Relaxed point defects in Bi7Ta3O18 (P1)

Each is one defect in a periodic cell, named by the atoms that it adds and removes. Nearby atoms may have rearranged, and its site needn't be the most stable one. Unless it was free, the lattice is the bulk crystal's, which may come from another functional.

Mo in place of one Ta atom (Bi28MoO72Ta11, charge +1), loosely relaxed in r2SCAN:
112
Lattice="-6.6452 -7.6147 0.0371 -6.6654 7.6114 0.032 1.1461 3.792 -16.2097" pbc="T T T"
Bi -5.515 3.803 -16.166
Bi -5.46 -3.748 -16.132
Bi -2.401 1.885 -15.965
Bi -2.351 5.684 -15.96
Bi -9.049 1.869 -15.932
Bi -9.003 5.685 -15.931
O -4.528 -1.699 -15.253
O -7.335 -0.018 -15.186
O -4.492 1.592 -15.223
O -4.52 5.975 -15.24
O -7.331 7.574 -15.193
O -4.494 9.202 -15.218
O -1.263 3.819 -15.081
O -7.928 3.814 -15.049
O -2.42 1.596 -13.68
O -9.097 6.006 -13.676
O -2.432 5.996 -13.699
O -9.071 1.596 -13.63
O -10.761 3.784 -13.595
O -4.103 3.789 -13.632
Ta -4.446 1.892 -13.166
Ta -4.418 -1.934 -13.119
Bi -7.559 -0.013 -13.129
Ta -11.104 1.885 -13.132
Ta -4.432 5.682 -13.127
Bi -7.568 7.598 -13.138
O -4.853 -0.022 -12.97
O -6.332 2.237 -13
Bi -7.956 3.784 -12.951
Bi -1.297 3.791 -12.985
O -4.869 7.592 -12.952
O -6.344 9.847 -13.001
O -6.308 -2.286 -12.936
O -6.32 5.329 -12.943
O -3.741 -2.152 -11.376
O -3.828 2.119 -11.368
O -3.753 5.466 -11.38
O -10.487 2.12 -11.328
O -9.464 0.004 -9.756
O -2.808 0.006 -9.8
O -7.991 2.318 -9.698
O -1.334 2.32 -9.721
Bi -6.243 -3.713 -9.635
O -7.967 -2.271 -9.612
Bi -6.261 3.9 -9.642
O -7.977 5.344 -9.617
Bi -6.67 -0.026 -9.516
Ta -9.822 1.908 -9.502
Ta -3.164 1.907 -9.537
Ta -3.219 5.732 -9.458
Bi -6.673 7.589 -9.511
Ta -3.206 -1.877 -9.445
O -5.216 -1.618 -9.152
O -5.227 5.994 -9.151
O -10.268 3.81 -9.066
O -3.615 3.809 -9.105
O -11.847 1.568 -8.962
O -5.196 1.572 -9.009
O -6.341 -3.86 -7.537
O -9.718 -1.581 -7.46
O -3.056 -1.579 -7.492
O -9.72 1.618 -7.459
O -3.08 1.603 -7.501
O -6.364 3.749 -7.544
O -6.908 0.083 -7.439
O -6.92 7.692 -7.433
Bi -11.972 1.833 -6.679
Bi -5.305 1.835 -6.737
Bi -8.681 3.796 -6.658
Bi -2.013 3.792 -6.703
Bi -5.376 -2.034 -6.187
Bi -8.787 -0.027 -6.193
Bi -2.115 -0.013 -6.206
Bi -5.382 5.575 -6.195
O -10.718 3.8 -5.664
O -4.057 3.806 -5.7
O -7.739 -2.229 -5.352
O -11.023 -0.066 -5.404
O -4.379 -0.048 -5.43
O -7.794 2.32 -5.255
O -1.116 2.276 -5.338
O -7.75 5.395 -5.313
O -5.563 -2.266 -3.864
O -5.593 5.351 -3.877
O -7.14 0.012 -3.77
O -7.165 7.59 -3.819
O -5.558 -5.413 -3.57
O -5.563 2.179 -3.525
Ta -7.563 1.862 -3.364
Ta -0.887 1.868 -3.407
Bi -4.057 -3.88 -3.326
Ta -7.565 -1.925 -3.328
Bi -4.523 0.115 -3.267
Bi -4.033 3.759 -3.317
Mo -7.563 5.698 -3.318
O -9.421 -1.519 -3.183
O -2.645 -1.514 -3.225
Bi -11.121 0.009 -3.214
O -2.814 1.537 -3.231
O -9.47 1.536 -3.142
O -7.824 -3.814 -2.89
O -7.79 3.868 -2.927
O -6.998 6.072 -1.616
O -7.042 -1.573 -1.485
O -7.227 -6.06 -1.411
O -7.261 1.619 -1.373
O -4.449 3.831 -1.051
O -4.452 -3.771 -1.05
O -11.204 0 -0.58
O -4.561 0.012 -0.606
Bi -6.613 -3.833 -0.382
Bi -6.603 3.739 -0.36

Mo in place of one Ta atom (Bi28MoO72Ta11, charge -1, atomic moments summing to 1.8 μB), loosely relaxed in r2SCAN:
112
Lattice="-6.6452 -7.6147 0.0371 -6.6654 7.6114 0.032 1.1461 3.792 -16.2097" pbc="T T T"
Bi -5.484 -3.804 -16.158
Bi -5.477 3.81 -16.161
Bi -2.378 1.892 -15.972
Bi -2.338 5.701 -15.953
Bi -9.055 1.876 -15.924
Bi -9.016 5.673 -15.916
O -4.511 5.986 -15.251
O -4.505 -1.666 -15.23
O -7.311 -0.022 -15.167
O -4.471 1.591 -15.241
O -7.335 7.586 -15.178
O -4.504 9.2 -15.221
O -7.912 3.809 -15.056
O -1.259 3.831 -15.092
O -2.38 1.624 -13.7
O -9.068 5.979 -13.659
O -2.42 6.019 -13.722
O -9.072 1.579 -13.632
O -10.733 3.771 -13.598
O -4.063 3.851 -13.614
Mo -4.455 1.889 -13.195
Ta -4.4 5.681 -13.155
Ta -4.453 -1.917 -13.112
Bi -7.502 0.024 -13.088
Ta -11.104 1.897 -13.129
O -6.357 2.179 -13.055
Bi -7.549 7.599 -13.108
Bi -7.948 3.811 -12.956
Bi -1.362 3.759 -12.988
O -6.318 5.347 -12.954
O -4.895 7.611 -12.963
O -6.346 9.861 -12.994
O -6.311 -2.34 -12.912
O -4.903 -0.082 -12.925
O -3.714 -2.174 -11.365
O -3.806 2.087 -11.373
O -3.725 5.524 -11.378
O -10.487 2.111 -11.314
O -2.791 -0.006 -9.773
O -9.437 0.011 -9.734
O -7.991 2.327 -9.682
O -1.337 2.316 -9.734
Bi -6.256 -3.722 -9.641
O -7.963 -2.271 -9.593
Ta -3.186 1.908 -9.578
Bi -6.261 3.901 -9.635
O -7.973 5.338 -9.601
Ta -3.213 -1.885 -9.467
Bi -6.679 -0.032 -9.519
Ta -9.825 1.908 -9.494
Ta -3.226 5.734 -9.464
Bi -6.69 7.594 -9.521
O -5.22 -1.616 -9.166
O -5.231 6.001 -9.163
O -10.275 3.803 -9.053
O -3.621 3.816 -9.124
O -11.855 1.563 -8.967
O -5.197 1.568 -9.014
O -6.341 -3.868 -7.545
O -9.731 -1.578 -7.457
O -3.076 -1.588 -7.487
O -9.745 1.601 -7.455
O -3.091 1.609 -7.498
O -6.342 3.752 -7.547
O -6.909 0.078 -7.441
O -6.925 7.698 -7.442
Bi -11.967 1.835 -6.673
Bi -5.299 1.837 -6.721
Bi -8.674 3.8 -6.669
Bi -2.018 3.793 -6.709
Bi -5.371 -2.041 -6.177
Bi -8.78 -0.024 -6.172
Bi -2.137 -0.016 -6.219
Bi -5.382 5.577 -6.18
O -10.711 3.796 -5.677
O -4.058 3.801 -5.715
O -7.76 -2.232 -5.353
O -11.029 -0.058 -5.396
O -4.384 -0.057 -5.435
O -7.764 5.382 -5.361
O -7.796 2.29 -5.29
O -1.132 2.298 -5.329
O -5.572 -2.275 -3.873
O -5.58 5.34 -3.88
O -7.16 0.006 -3.802
O -7.169 7.621 -3.813
O -5.562 -5.407 -3.567
O -5.574 2.209 -3.566
Ta -7.542 1.889 -3.361
Ta -0.885 1.89 -3.396
Bi -4.023 -3.865 -3.313
Ta -7.566 -1.898 -3.323
Bi -4.034 3.755 -3.32
Ta -7.579 5.719 -3.331
O -9.427 -1.514 -3.166
O -2.774 -1.511 -3.211
Bi -11.116 0.038 -3.202
Bi -4.462 0.043 -3.239
O -9.473 1.532 -3.168
O -2.816 1.534 -3.214
O -7.828 -3.8 -2.884
O -7.842 3.815 -2.893
O -7.027 -1.557 -1.488
O -7.042 6.057 -1.5
O -7.229 -6.05 -1.398
O -7.236 1.57 -1.398
O -4.432 -3.781 -1.053
O -4.452 3.862 -1.064
O -11.202 -0.003 -0.573
O -4.538 0.02 -0.614
Bi -6.594 -3.842 -0.375
Bi -6.617 3.766 -0.39

Mo in place of one Ta atom (Bi28MoO72Ta11, charge -3, atomic moments summing to 2 μB), loosely relaxed in r2SCAN:
112
Lattice="-6.6452 -7.6147 0.0371 -6.6654 7.6114 0.032 1.1461 3.792 -16.2097" pbc="T T T"
Bi -12.119 3.814 -16.113
Bi -5.43 3.794 -16.133
Bi -2.31 1.867 -16.028
Bi -9.004 1.863 -15.914
Bi -8.96 5.675 -15.919
Bi -2.279 5.719 -15.948
O -4.499 -1.683 -15.268
O -4.442 1.599 -15.345
O -4.485 5.984 -15.269
O -7.275 0.025 -15.199
O -7.298 7.569 -15.232
O -4.484 9.181 -15.23
O -7.852 3.81 -15.061
O -1.181 3.843 -15.118
O -2.305 1.621 -13.75
O -3.983 3.844 -13.651
O -9.073 6.039 -13.69
O -2.387 6.014 -13.733
O -9.052 1.584 -13.628
O -10.712 3.765 -13.635
Mo -4.352 1.871 -13.25
Ta -4.347 5.668 -13.169
Ta -4.418 -1.926 -13.134
Bi -7.402 0.081 -13.093
Ta -11.077 1.887 -13.14
Bi -7.512 7.58 -13.149
O -4.893 -0.085 -12.977
O -6.402 2.156 -12.965
Bi -7.874 3.747 -12.952
Bi -1.325 3.765 -13.024
O -6.267 5.32 -12.973
O -4.849 7.6 -12.97
O -6.311 9.855 -12.99
O -6.268 -2.358 -12.908
O -3.696 -2.16 -11.376
O -3.702 5.499 -11.378
O -10.472 2.12 -11.318
O -3.826 2.118 -11.308
O -9.453 0.016 -9.724
O -2.798 0.001 -9.738
O -8.007 2.324 -9.665
O -1.341 2.313 -9.707
Bi -6.319 -3.734 -9.649
O -7.977 -2.246 -9.592
Ta -3.228 1.922 -9.577
Bi -6.301 3.897 -9.634
O -7.987 5.352 -9.61
Ta -3.244 -1.875 -9.464
Bi -6.722 -0.033 -9.513
Ta -9.851 1.913 -9.488
Ta -3.264 5.741 -9.456
Bi -6.752 7.609 -9.53
O -5.23 -1.603 -9.183
O -5.249 6.016 -9.191
O -3.62 3.83 -9.071
O -11.871 1.567 -8.979
O -5.213 1.567 -8.974
O -10.278 3.809 -9.045
O -6.383 -3.864 -7.552
O -3.082 -1.595 -7.479
O -6.384 3.758 -7.541
O -9.748 -1.564 -7.45
O -6.923 0.069 -7.417
O -9.765 1.598 -7.448
O -3.115 1.615 -7.436
O -6.939 7.698 -7.432
Bi -12.016 1.824 -6.683
Bi -5.331 1.823 -6.708
Bi -8.714 3.798 -6.656
Bi -2.06 3.779 -6.706
Bi -5.426 -2.031 -6.17
Bi -8.809 -0.017 -6.157
Bi -2.168 -0.009 -6.204
Bi -5.429 5.594 -6.17
O -10.75 3.802 -5.666
O -4.083 3.828 -5.694
O -4.411 -0.068 -5.435
O -11.059 -0.047 -5.394
O -7.775 -2.233 -5.345
O -7.838 2.283 -5.269
O -1.121 2.29 -5.331
O -7.784 5.362 -5.343
O -5.597 -2.273 -3.857
O -5.604 5.345 -3.868
O -7.19 0.007 -3.797
O -0.529 0.005 -3.844
O -5.586 -5.401 -3.522
O -5.602 2.219 -3.539
Ta -0.905 1.886 -3.384
Bi -4.018 -3.868 -3.32
Ta -7.587 -1.896 -3.318
Ta -7.563 1.888 -3.338
Bi -4.035 3.761 -3.325
Ta -7.597 5.72 -3.319
O -9.454 -1.519 -3.155
O -2.796 -1.51 -3.176
Bi -11.138 0.035 -3.181
Bi -4.481 0.044 -3.223
O -2.847 1.544 -3.241
O -9.502 1.537 -3.135
O -7.866 -3.803 -2.899
O -7.874 3.813 -2.889
O -7.053 -1.554 -1.487
O -7.037 6.05 -1.501
O -7.294 -6.092 -1.403
O -7.265 1.549 -1.386
O -4.368 -3.794 -1.046
O -4.388 3.861 -1.043
O -4.502 0.034 -0.655
O -11.171 -0.009 -0.613
Bi -6.558 -3.823 -0.378
Bi -6.582 3.758 -0.394

Mo in place of one Ta atom (Bi28MoO72Ta11, charge -2, atomic moments summing to 2.7 μB), loosely relaxed in r2SCAN:
112
Lattice="-6.6452 -7.6147 0.0371 -6.6654 7.6114 0.032 1.1461 3.792 -16.2097" pbc="T T T"
Bi -12.142 3.808 -16.119
Bi -5.452 3.792 -16.139
Bi -2.341 1.884 -16.017
Bi -9.031 1.878 -15.904
Bi -8.993 5.667 -15.903
Bi -2.309 5.709 -15.935
O -4.514 -1.682 -15.258
O -4.459 1.608 -15.341
O -4.498 5.986 -15.264
O -7.278 0.017 -15.177
O -7.301 7.565 -15.204
O -4.499 9.192 -15.226
O -1.231 3.838 -15.109
O -7.904 3.807 -15.05
O -2.328 1.623 -13.748
O -9.095 6.037 -13.682
O -2.407 6.015 -13.728
O -9.075 1.584 -13.628
O -10.739 3.766 -13.62
O -4.009 3.847 -13.636
Mo -4.376 1.873 -13.245
Ta -4.372 5.669 -13.161
Ta -4.445 -1.924 -13.124
Bi -7.435 0.089 -13.092
Ta -11.102 1.891 -13.132
Bi -7.54 7.584 -13.144
O -4.917 -0.084 -12.967
O -6.427 2.158 -12.962
Bi -1.352 3.765 -13.009
O -6.291 5.321 -12.969
O -4.878 7.602 -12.964
O -6.337 9.855 -12.981
O -6.292 -2.358 -12.903
Bi -7.9 3.752 -12.937
O -3.71 -2.154 -11.366
O -3.711 5.507 -11.372
O -10.479 2.117 -11.315
O -3.827 2.114 -11.305
O -9.44 0.017 -9.729
O -2.786 0.001 -9.743
O -7.997 2.332 -9.657
O -1.331 2.323 -9.703
Bi -6.291 -3.732 -9.647
O -7.967 -2.255 -9.574
Ta -3.213 1.924 -9.577
Bi -6.271 3.898 -9.636
O -7.978 5.343 -9.594
Ta -3.224 -1.874 -9.465
Bi -6.69 -0.03 -9.5
Ta -9.838 1.914 -9.49
Ta -3.245 5.742 -9.457
Bi -6.72 7.61 -9.518
O -5.221 -1.602 -9.162
O -5.241 6.016 -9.177
O -10.276 3.809 -9.052
O -3.62 3.831 -9.081
O -11.863 1.567 -8.971
O -5.204 1.566 -8.969
O -6.346 -3.864 -7.548
O -3.085 -1.597 -7.474
O -9.76 1.6 -7.451
O -6.346 3.759 -7.541
O -9.753 -1.564 -7.447
O -6.926 0.072 -7.426
O -3.106 1.618 -7.439
O -6.94 7.699 -7.441
Bi -11.984 1.837 -6.674
Bi -5.301 1.838 -6.7
Bi -8.687 3.8 -6.669
Bi -2.033 3.781 -6.718
Bi -5.385 -2.042 -6.185
Bi -8.795 -0.021 -6.162
Bi -2.152 -0.011 -6.209
Bi -5.391 5.582 -6.18
O -10.731 3.789 -5.69
O -4.066 3.813 -5.717
O -7.765 -2.231 -5.359
O -4.398 -0.066 -5.431
O -11.045 -0.049 -5.387
O -7.769 5.363 -5.356
O -7.832 2.29 -5.278
O -1.12 2.296 -5.34
O -5.581 -2.283 -3.871
O -0.512 0.004 -3.861
O -5.587 5.337 -3.879
O -7.171 0.006 -3.811
O -5.571 -5.406 -3.554
O -5.586 2.213 -3.564
Ta -0.893 1.882 -3.396
Bi -4.017 -3.874 -3.315
Ta -7.574 -1.902 -3.331
Ta -7.552 1.884 -3.35
Bi -4.034 3.755 -3.319
Ta -7.585 5.715 -3.331
O -9.439 -1.517 -3.177
O -2.782 -1.509 -3.201
Bi -11.128 0.031 -3.19
Bi -4.472 0.041 -3.234
O -2.831 1.532 -3.247
O -9.486 1.525 -3.144
O -7.849 -3.805 -2.899
O -7.857 3.812 -2.89
O -7.045 -1.55 -1.499
O -7.031 6.056 -1.512
O -7.26 -6.086 -1.418
O -7.237 1.556 -1.399
O -4.407 -3.791 -1.07
O -4.43 3.864 -1.069
O -11.19 -0.009 -0.576
O -4.519 0.033 -0.622
Bi -6.576 -3.822 -0.371
Bi -6.598 3.756 -0.39

Mo in place of one Ta atom (Bi28MoO72Ta11, atomic moments summing to 0.9 μB), loosely relaxed in r2SCAN:
112
Lattice="-6.6452 -7.6147 0.0371 -6.6654 7.6114 0.032 1.1461 3.792 -16.2097" pbc="T T T"
Bi -5.509 3.806 -16.155
Bi -2.409 1.877 -15.962
Bi -2.368 5.679 -15.964
Bi -9.06 1.874 -15.937
Bi -9.023 5.68 -15.933
O -4.508 -1.667 -15.238
O -7.342 -0.009 -15.186
O -4.487 1.592 -15.206
O -4.5 5.952 -15.225
O -7.354 7.614 -15.192
O -4.495 9.196 -15.213
O -1.286 3.814 -15.08
O -7.94 3.812 -15.048
O -2.42 1.596 -13.661
O -9.083 6.002 -13.669
O -2.417 5.995 -13.692
O -9.073 1.595 -13.629
O -10.749 3.784 -13.585
O -4.09 3.784 -13.608
Ta -4.451 1.889 -13.159
Ta -4.419 -1.934 -13.132
Bi -7.561 -0.014 -13.128
Ta -11.108 1.887 -13.134
Ta -4.432 5.681 -13.137
Bi -7.569 7.605 -13.133
O -4.86 -0.022 -12.952
O -6.334 2.245 -12.996
Bi -7.966 3.789 -12.952
Bi -1.311 3.799 -12.983
O -6.344 9.857 -13.005
O -6.307 -2.287 -12.941
O -6.32 5.325 -12.949
O -4.871 7.594 -12.949
O -3.732 -2.147 -11.386
O -3.837 2.115 -11.356
O -3.745 5.468 -11.389
O -10.491 2.119 -11.329
O -9.459 0.008 -9.779
O -2.804 0.005 -9.807
O -7.994 2.323 -9.697
O -1.336 2.321 -9.728
Bi -6.24 -3.711 -9.648
O -7.962 -2.27 -9.646
Bi -6.252 3.901 -9.648
O -7.975 5.343 -9.624
Ta -3.207 -1.878 -9.453
Bi -6.672 -0.022 -9.519
Ta -9.824 1.907 -9.504
Ta -3.165 1.905 -9.529
Ta -3.213 5.737 -9.462
Bi -6.681 7.589 -9.522
O -5.219 -1.614 -9.171
O -5.225 5.999 -9.167
O -10.275 3.81 -9.076
O -3.615 3.813 -9.112
O -11.855 1.568 -8.973
O -5.2 1.573 -9.007
O -6.351 -3.857 -7.551
O -6.359 3.75 -7.551
O -9.686 -1.574 -7.484
O -3.062 -1.568 -7.506
O -9.738 1.592 -7.473
O -3.08 1.601 -7.505
O -6.913 0.082 -7.44
O -6.925 7.693 -7.444
Bi -11.965 1.831 -6.688
Bi -5.305 1.833 -6.724
Bi -8.662 3.794 -6.651
Bi -2.024 3.801 -6.697
Bi -5.391 -2.046 -6.17
Bi -8.779 -0.014 -6.172
Bi -2.113 -0.04 -6.198
Bi -5.425 5.576 -6.17
O -10.722 3.792 -5.67
O -4.069 3.803 -5.707
O -7.74 -2.233 -5.354
O -11.044 -0.054 -5.409
O -4.387 -0.055 -5.439
O -7.745 5.41 -5.403
O -7.787 2.272 -5.294
O -1.115 2.299 -5.328
O -5.564 -2.275 -3.863
O -5.611 5.345 -3.88
O -7.127 0.009 -3.791
O -7.126 7.639 -3.764
O -5.557 2.174 -3.551
O -5.558 -5.402 -3.537
Ta -0.895 1.889 -3.407
Bi -4.045 -3.874 -3.32
Ta -7.568 -1.89 -3.321
O -2.656 -1.515 -3.266
Bi -4.552 0.129 -3.275
Ta -7.578 1.909 -3.341
Bi -4.033 3.767 -3.326
Mo -7.579 5.732 -3.32
O -9.43 -1.518 -3.188
Bi -11.144 0.023 -3.222
O -9.478 1.525 -3.168
O -2.821 1.542 -3.231
O -7.825 -3.795 -2.875
O -7.794 3.801 -2.883
O -7.052 -1.564 -1.478
O -7.004 5.995 -1.493
O -7.26 -6.017 -1.373
O -7.246 1.56 -1.391
O -4.455 -3.772 -1.056
O -4.459 3.853 -1.066
O -11.214 0.01 -0.582
O -4.566 0.01 -0.619
Bi -6.627 -3.85 -0.39
Bi -6.627 3.79 -0.403
Bi -6.645 -7.594 0.021

Mo in place of one Ta atom (Bi28MoO72Ta11, charge +1), loosely relaxed in HSE06:
112
Lattice="-6.6452 -7.6147 0.0371 -6.6654 7.6114 0.032 1.1461 3.792 -16.2097" pbc="T T T"
Bi -5.454 -3.732 -16.162
Bi -2.421 1.892 -15.963
Bi -2.368 5.67 -15.953
Bi -9.068 1.87 -15.926
Bi -9.023 5.669 -15.922
O -4.532 -1.716 -15.258
O -7.344 -0.027 -15.187
O -4.49 1.599 -15.226
O -4.519 5.965 -15.243
O -7.334 7.561 -15.193
O -4.488 9.205 -15.214
O -7.939 3.813 -15.053
O -1.276 3.814 -15.087
O -2.417 1.585 -13.694
O -9.101 6.007 -13.686
O -2.432 5.995 -13.709
O -9.067 1.588 -13.637
O -10.75 3.78 -13.56
O -4.093 3.785 -13.6
Ta -4.432 1.886 -13.17
Bi -7.568 7.593 -13.155
Ta -4.404 -1.937 -13.116
Bi -7.559 -0.019 -13.147
Ta -11.091 1.88 -13.133
Ta -4.418 5.679 -13.126
O -4.838 -0.027 -13.003
O -6.314 2.23 -13.015
Bi -7.912 3.777 -12.971
Bi -1.255 3.785 -13.005
O -6.304 5.327 -12.956
O -4.853 7.587 -12.979
O -6.328 9.839 -13.017
O -6.293 -2.288 -12.95
O -3.745 -2.115 -11.375
O -3.825 2.075 -11.371
O -3.753 5.5 -11.382
O -10.488 2.08 -11.328
O -2.823 0.007 -9.767
O -9.477 0.006 -9.726
O -8.009 2.323 -9.687
O -1.352 2.325 -9.711
Bi -6.281 -3.695 -9.61
O -7.98 -2.258 -9.601
Bi -6.3 3.918 -9.616
O -7.992 5.356 -9.602
Bi -6.668 -0.025 -9.512
Ta -9.828 1.912 -9.504
Ta -3.171 1.91 -9.541
Ta -3.233 5.734 -9.456
Bi -6.672 7.59 -9.507
Ta -3.22 -1.876 -9.44
O -5.226 -1.617 -9.157
O -5.236 5.996 -9.163
O -10.274 3.812 -9.094
O -3.62 3.812 -9.135
O -11.847 1.559 -8.954
O -5.195 1.565 -9.004
O -6.336 -3.868 -7.524
O -9.723 -1.583 -7.466
O -3.064 -1.581 -7.493
O -9.732 1.628 -7.457
O -3.089 1.614 -7.5
O -6.358 3.74 -7.532
O -6.908 0.103 -7.449
O -6.922 7.716 -7.441
Bi -5.304 1.829 -6.762
Bi -11.967 1.827 -6.705
Bi -2.017 3.794 -6.668
Bi -8.68 3.804 -6.617
Bi -8.795 -0.029 -6.226
Bi -2.121 -0.011 -6.235
Bi -5.37 -2.044 -6.15
Bi -5.382 5.566 -6.146
O -4.043 3.827 -5.676
O -10.705 3.821 -5.64
O -7.728 -2.225 -5.354
O -11.015 -0.072 -5.4
O -4.376 -0.049 -5.425
O -1.135 2.276 -5.326
O -7.735 5.4 -5.309
O -7.804 2.324 -5.244
O -5.565 -2.269 -3.863
O -5.577 5.357 -3.871
O -7.139 0.015 -3.762
O -7.168 7.593 -3.806
O -5.559 -5.418 -3.566
O -5.557 2.174 -3.529
Ta -7.563 1.852 -3.37
Ta -0.885 1.859 -3.41
Bi -4.082 -3.888 -3.312
Ta -7.565 -1.93 -3.331
Bi -4.513 0.149 -3.287
Bi -4.048 3.766 -3.302
Mo -7.573 5.693 -3.307
O -9.409 -1.519 -3.199
O -2.626 -1.525 -3.23
Bi -11.101 0.01 -3.231
O -2.807 1.543 -3.221
O -9.46 1.542 -3.141
O -7.809 -3.813 -2.908
O -7.766 3.874 -2.947
O -7.01 6.077 -1.632
O -7.049 -1.572 -1.497
O -7.223 -6.046 -1.413
O -7.245 1.625 -1.385
O -4.471 -3.776 -1.044
O -4.461 3.829 -1.041
O -11.211 -0.004 -0.568
O -4.57 0.006 -0.593
Bi -6.606 -3.833 -0.374
Bi -6.591 3.734 -0.344
Bi -6.658 0.009 0.004

Mo in place of one Ta atom (Bi28MoO72Ta11, atomic moments summing to 0.9 μB), loosely relaxed in HSE06:
112
Lattice="-6.6452 -7.6147 0.0371 -6.6654 7.6114 0.032 1.1461 3.792 -16.2097" pbc="T T T"
Bi -2.43 1.879 -15.957
Bi -2.394 5.664 -15.953
Bi -9.078 1.876 -15.932
Bi -9.047 5.668 -15.923
O -4.506 -1.674 -15.235
O -7.35 -0.015 -15.188
O -4.486 1.597 -15.204
O -4.498 5.942 -15.223
O -7.368 7.613 -15.2
O -4.494 9.204 -15.214
O -7.955 3.808 -15.054
O -1.302 3.81 -15.087
O -2.419 1.589 -13.672
O -9.083 6 -13.674
O -2.416 5.992 -13.697
O -9.072 1.586 -13.639
O -4.079 3.781 -13.571
O -10.737 3.782 -13.547
Ta -4.439 1.885 -13.16
Bi -7.571 7.605 -13.158
Ta -4.408 -1.934 -13.13
Bi -7.563 -0.016 -13.148
Ta -11.095 1.883 -13.135
Ta -4.421 5.68 -13.137
O -6.292 -2.289 -12.953
O -4.846 -0.025 -12.978
O -6.318 2.24 -13.01
Bi -7.926 3.786 -12.974
Bi -1.272 3.796 -13.005
O -6.304 5.324 -12.962
O -4.857 7.591 -12.977
O -6.328 9.852 -13.019
O -3.738 -2.109 -11.382
O -3.836 2.073 -11.356
O -3.752 5.506 -11.385
O -10.493 2.077 -11.327
O -2.817 0.005 -9.773
O -9.473 0.008 -9.745
O -8.012 2.325 -9.683
O -1.353 2.324 -9.715
Bi -6.279 -3.696 -9.618
O -7.977 -2.26 -9.631
Bi -6.292 3.917 -9.622
O -7.989 5.353 -9.611
Ta -3.221 -1.879 -9.451
Bi -6.669 -0.023 -9.511
Ta -9.831 1.908 -9.504
Ta -3.171 1.907 -9.531
Ta -3.226 5.735 -9.461
Bi -6.678 7.588 -9.512
O -5.228 -1.614 -9.172
O -5.235 5.997 -9.168
O -10.281 3.811 -9.104
O -3.621 3.813 -9.139
O -11.855 1.559 -8.963
O -5.2 1.564 -9.001
O -6.345 -3.865 -7.535
O -9.692 -1.577 -7.486
O -3.066 -1.572 -7.507
O -9.75 1.6 -7.469
O -3.09 1.608 -7.503
O -6.354 3.742 -7.539
O -6.915 0.102 -7.448
O -6.927 7.71 -7.448
Bi -11.961 1.825 -6.707
Bi -5.302 1.825 -6.748
Bi -2.024 3.801 -6.664
Bi -8.66 3.799 -6.618
Bi -8.788 -0.019 -6.206
Bi -2.119 -0.043 -6.23
Bi -5.386 -2.058 -6.135
Bi -5.42 5.563 -6.141
O -4.053 3.818 -5.685
O -10.708 3.811 -5.646
O -7.728 -2.228 -5.356
O -11.037 -0.057 -5.407
O -4.387 -0.053 -5.436
O -7.723 5.408 -5.404
O -7.794 2.281 -5.281
O -1.13 2.299 -5.318
O -5.563 -2.275 -3.863
O -5.597 5.346 -3.881
O -7.122 0.014 -3.775
O -7.122 7.641 -3.755
O -5.548 2.169 -3.556
O -5.554 -5.407 -3.541
Ta -0.892 1.887 -3.409
Bi -4.068 -3.882 -3.306
Ta -7.565 -1.887 -3.322
O -2.62 -1.53 -3.295
Bi -4.545 0.16 -3.295
Ta -7.578 1.914 -3.343
Bi -4.045 3.773 -3.315
Mo -7.573 5.735 -3.322
O -9.417 -1.518 -3.208
Bi -11.12 0.03 -3.242
O -9.469 1.534 -3.172
O -2.811 1.548 -3.225
O -7.805 -3.792 -2.894
O -7.764 3.802 -2.886
O -7.062 -1.565 -1.485
O -7.016 5.996 -1.5
O -7.244 -6.01 -1.382
O -7.231 1.566 -1.401
O -4.475 -3.777 -1.051
O -4.48 3.854 -1.065
O -11.225 0.004 -0.57
O -4.579 0.007 -0.607
Bi -6.619 -3.855 -0.379
Bi -6.621 3.792 -0.4
Bi -0.001 0.017 -0.055
Bi -6.657 0.015 0.017
